Relaxed structures: In0.6875Ga0.3125As/In0.3125Al0.6875As on In0.25Ga0.75As(110)

Each layer is strained to the substrate's lattice, and an alloy is one quasirandom cell.

Bulk In0.6875Ga0.3125As, strained in its (110) plane (16 As, 5 Ga and 11 In atoms), relaxed in r2SCAN+rVV10:
32
Lattice="8.1459 0 0 0 11.52 0 0 0 8.6231" pbc="T T T"
As 2.044 9.934 0.967
As 2.029 4.315 1.08
As 6.118 4.286 1.078
In 4.089 5.879 1.06
In 8.131 5.868 1.056
As 6.098 9.849 1.084
In 4.096 11.466 1.06
In 8.12 11.473 1.061
As 4.068 1.352 3.232
As 8.059 7.26 3.23
In 2.026 2.909 3.273
In 6.118 2.899 3.277
As 4.162 7.205 3.342
In 2.046 8.692 3.265
Ga 6.106 8.652 3.271
As 0.002 1.285 3.351
As 2.134 4.438 5.387
As 6.014 4.409 5.399
Ga 4.091 5.872 5.403
In 8.133 5.874 5.405
As 6.198 9.965 5.39
In 4.096 11.474 5.408
Ga 8.123 11.455 5.411
As 1.946 10.052 5.492
As 8.132 1.321 7.431
As 4.074 7.283 7.432
As 4.079 1.39 7.548
In 2.024 2.92 7.506
In 6.118 2.92 7.51
As 0.001 7.338 7.542
Ga 2.04 8.662 7.504
Ga 6.107 8.662 7.513

Bulk In0.3125Al0.6875As, strained in its (110) plane (11 Al, 16 As and 5 In atoms), relaxed in r2SCAN+rVV10:
32
Lattice="8.1459 0 0 0 11.52 0 0 0 8.2206" pbc="T T T"
As 2.036 9.987 0.928
In 4.108 0.012 1.035
In 8.109 0.004 1.038
As 6.094 4.32 1.017
Al 4.1 5.762 1.025
Al 8.113 5.762 1.025
As 6.106 9.874 1.036
As 2.045 4.429 1.126
As 0.003 1.615 3.085
Al 2.056 2.96 3.098
Al 6.093 2.955 3.098
As 4.181 7.084 3.083
As 8.039 7.107 3.092
In 2.05 8.573 3.103
Al 6.095 8.57 3.098
As 4.074 1.525 3.184
As 2.038 4.452 5.038
Al 4.107 0 5.135
As 6.108 4.342 5.149
Al 4.103 5.763 5.139
Al 8.115 5.765 5.139
As 6.011 9.963 5.126
In 8.113 11.519 5.13
As 2.134 10.076 5.238
As 4.185 1.458 7.093
As 8.042 1.549 7.194
In 2.061 2.965 7.179
Al 6.09 2.96 7.179
As 4.072 7.146 7.191
As 0 7.168 7.18
Al 2.05 8.568 7.173
Al 6.095 8.563 7.175

A superlattice of the two layers (22 Al, 64 As, 10 Ga and 32 In atoms), relaxed in r2SCAN:
128
Lattice="8.1459 0 0 0 11.52 0 0 0 33.6874" pbc="T T T"
As 6.099 4.213 0.982
In 8.102 5.843 0.975
As 2.035 9.939 0.976
In 4.11 11.468 1.008
As 2.031 4.327 1.137
In 4.107 5.851 1.12
As 6.098 9.815 1.113
In 8.1 11.467 1.168
As 4.067 1.323 3.21
In 6.112 2.885 3.241
As 8.053 7.22 3.185
In 2.027 2.888 3.305
Ga 6.115 8.633 3.3
In 2.036 8.672 3.263
As 8.143 1.279 3.43
As 4.166 7.2 3.376
As 2.14 4.421 5.412
As 6.012 4.388 5.377
Ga 4.095 5.859 5.428
In 8.135 5.853 5.387
As 6.202 9.94 5.419
In 4.095 11.446 5.401
As 1.942 10.018 5.502
Ga 8.122 11.432 5.464
As 8.131 1.31 7.462
As 4.082 1.366 7.545
In 2.027 2.901 7.527
In 6.115 2.909 7.503
As 4.077 7.252 7.466
Ga 2.039 8.63 7.517
Ga 6.111 8.629 7.537
As 0.001 7.297 7.551
As 2.046 9.913 9.597
As 2.03 4.285 9.73
As 6.119 4.252 9.715
In 4.091 5.847 9.718
In 8.131 5.843 9.712
As 6.099 9.826 9.721
In 4.099 11.446 9.69
In 8.12 11.446 9.693
As 4.068 1.302 11.889
In 2.029 2.872 11.918
In 6.116 2.86 11.92
As 8.061 7.24 11.893
Ga 6.109 8.633 11.91
In 2.046 8.676 11.898
As 0.004 1.245 11.976
As 4.163 7.194 11.989
As 2.138 4.438 13.999
As 6.014 4.404 14.02
As 6.2 9.911 14.049
Ga 8.125 11.413 14.027
Ga 4.094 5.866 14.053
In 8.135 5.867 14.089
In 4.094 11.43 14.081
As 1.943 9.99 14.156
As 8.133 1.38 15.961
In 2.027 2.968 16.141
As 4.08 1.427 16.175
In 6.116 2.97 16.169
As 4.076 7.181 16.152
Ga 2.034 8.584 16.17
Ga 6.115 8.584 16.16
As 0 7.215 16.326
In 8.124 0.017 18.173
Al 4.086 5.794 18.226
As 6.105 9.909 18.247
As 2.042 9.989 18.162
In 4.094 0.013 18.326
As 2.037 4.432 18.322
Al 8.131 5.795 18.339
As 6.108 4.408 18.351
As 0 1.63 20.246
Al 2.052 2.984 20.314
As 4.175 7.103 20.298
In 2.052 8.596 20.346
Al 6.091 8.592 20.31
As 4.073 1.559 20.442
Al 6.095 2.978 20.362
As 8.042 7.147 20.377
In 8.109 0.027 22.32
As 2.034 4.469 22.262
As 6.006 9.988 22.343
Al 4.107 0.029 22.38
As 6.111 4.363 22.405
Al 4.102 5.781 22.359
Al 8.116 5.786 22.395
As 2.134 10.111 22.472
As 4.189 1.48 24.338
As 8.04 1.56 24.41
In 2.06 2.98 24.406
Al 6.094 2.978 24.425
As 0.001 7.2 24.414
As 4.071 7.171 24.408
Al 2.051 8.599 24.405
Al 6.094 8.589 24.398
As 2.037 10.006 26.389
In 4.107 0.033 26.495
In 8.108 0.028 26.496
As 6.097 4.347 26.471
Al 4.101 5.786 26.464
Al 8.115 5.786 26.461
As 6.105 9.892 26.488
As 2.045 4.453 26.57
Al 6.096 2.986 28.549
As 4.183 7.094 28.531
As 8.038 7.122 28.519
As 0.002 1.644 28.553
As 4.074 1.568 28.624
Al 2.053 2.993 28.55
In 2.05 8.585 28.563
Al 6.095 8.586 28.553
As 2.036 4.454 30.517
Al 4.108 0.035 30.557
In 8.111 0.037 30.616
As 6.114 4.345 30.615
Al 4.105 5.77 30.587
Al 8.115 5.777 30.552
As 6.008 10.013 30.563
As 2.137 10.13 30.67
As 4.189 1.427 32.55
As 8.144 7.299 32.475
In 2.062 2.923 32.639
Al 6.097 2.916 32.617
As 4.071 7.241 32.564
Al 2.054 8.636 32.605
Al 6.088 8.63 32.622
As 8.043 1.5 32.759
